Relaxed structures: CrAg3Se4

The amount of Cd in CrAg3Se4 was varied, by putting it in place of one Ag atom in cells of 32 and 16 atoms. In each cell the atoms and the lattice relaxed.

CrAg3Se4 (P-43m), spin-polarized, relaxed in r2SCAN (our DFT code):
{"group": "P-43m", "cell": {"a": 6.208}, "sites": [["Ag", "3c", 0, 0.5, 0.5], ["Cr", "1b", 0.5, 0.5, 0.5], ["Se", "4e", 0.2797, 0.2797, 0.2797]]}

CrAg3Se4 (P-43m), spin-polarized, relaxed in BEEF-vdW (VASP):
{"group": "P-43m", "cell": {"a": 6.323}, "sites": [["Ag", "3c", 0, 0.5, 0.5], ["Cr", "1b", 0.5, 0.5, 0.5], ["Se", "4e", 0.2818, 0.2818, 0.2818]]}

Cd substituting for Ag in CrAg3Se4 (P-43m), 8.33% Cd, spin-polarized, relaxed in r2SCAN (our DFT code):
{"group": "I-42m", "cell": {"a": 12.404, "c": 12.569}, "sites": [["Ag", "2a", 0, 0, 0], ["Ag", "4c", 0, 0.5, 0], ["Ag", "16j", 0.0056, 0.2507, 0.2514], ["Cd", "2b", 0, 0, 0.5], ["Cr", "4d", 0, 0.5, 0.25], ["Cr", "4e", 0, 0, 0.2419], ["Se", "8i", 0.1098, 0.1098, 0.6433], ["Se", "8i", 0.1114, 0.1114, 0.1371], ["Se", "16j", 0.1071, 0.3878, 0.8601]]}

Cd substituting for Ag in CrAg3Se4 (P-43m), 8.33% Cd, spin-polarized, relaxed in PBEsol (our DFT code):
{"group": "I-42m", "cell": {"a": 12.13, "c": 12.345}, "sites": [["Ag", "2a", 0, 0, 0], ["Ag", "4c", 0, 0.5, 0], ["Ag", "16j", 0.0046, 0.2514, 0.2496], ["Cd", "2b", 0, 0, 0.5], ["Cr", "4d", 0, 0.5, 0.25], ["Cr", "4e", 0, 0, 0.2395], ["Se", "8i", 0.1113, 0.1113, 0.644], ["Se", "8i", 0.1136, 0.1136, 0.1344], ["Se", "16j", 0.1099, 0.3872, 0.8617]]}

Cd substituting for Ag in CrAg3Se4 (P-43m), 8.33% Cd, spin-polarized, relaxed in BEEF-vdW (VASP):
{"group": "I-42m", "cell": {"a": 12.623, "c": 12.813}, "sites": [["Ag", "2a", 0, 0, 0], ["Ag", "4c", 0, 0.5, 0], ["Ag", "16j", 0.0057, 0.2509, 0.2517], ["Cd", "2b", 0, 0, 0.5], ["Cr", "4d", 0, 0.5, 0.25], ["Cr", "4e", 0, 0, 0.2411], ["Se", "8i", 0.1087, 0.1087, 0.6443], ["Se", "8i", 0.1105, 0.1105, 0.1378], ["Se", "16j", 0.1061, 0.3887, 0.859]]}

Cd substituting for Ag in CrAg3Se4 (P-43m), 16.7% Cd, spin-polarized, relaxed in r2SCAN (our DFT code):
{"group": "I-4m2", "cell": {"a": 8.754, "c": 12.728}, "sites": [["Ag", "2c", 0, 0.5, 0.25], ["Ag", "8g", 0.2438, 0.2438, 0.5], ["Cd", "2d", 0, 0.5, 0.75], ["Cr", "4f", 0, 0.5, 0.01], ["Se", "8i", 0, 0.277, 0.3858], ["Se", "8i", 0, 0.2825, 0.8945]]}

Cd substituting for Ag in CrAg3Se4 (P-43m), 16.7% Cd, spin-polarized, relaxed in PBEsol (our DFT code):
{"group": "I-4m2", "cell": {"a": 8.583, "c": 12.514}, "sites": [["Ag", "2c", 0, 0.5, 0.25], ["Ag", "8g", 0.2437, 0.2437, 0.5], ["Cd", "2d", 0, 0.5, 0.75], ["Cr", "4f", 0, 0.5, 0.0115], ["Se", "8i", 0, 0.2734, 0.384], ["Se", "8i", 0, 0.2798, 0.8949]]}

Cd substituting for Ag in CrAg3Se4 (P-43m), 16.7% Cd, spin-polarized, relaxed in BEEF-vdW (VASP):
{"group": "I-4m2", "cell": {"a": 8.921, "c": 12.952}, "sites": [["Ag", "2c", 0, 0.5, 0.25], ["Ag", "8g", 0.2443, 0.2443, 0.5], ["Cd", "2d", 0, 0.5, 0.75], ["Cr", "4f", 0, 0.5, 0.0103], ["Se", "8i", 0, 0.2789, 0.3868], ["Se", "8i", 0, 0.2844, 0.8953]]}
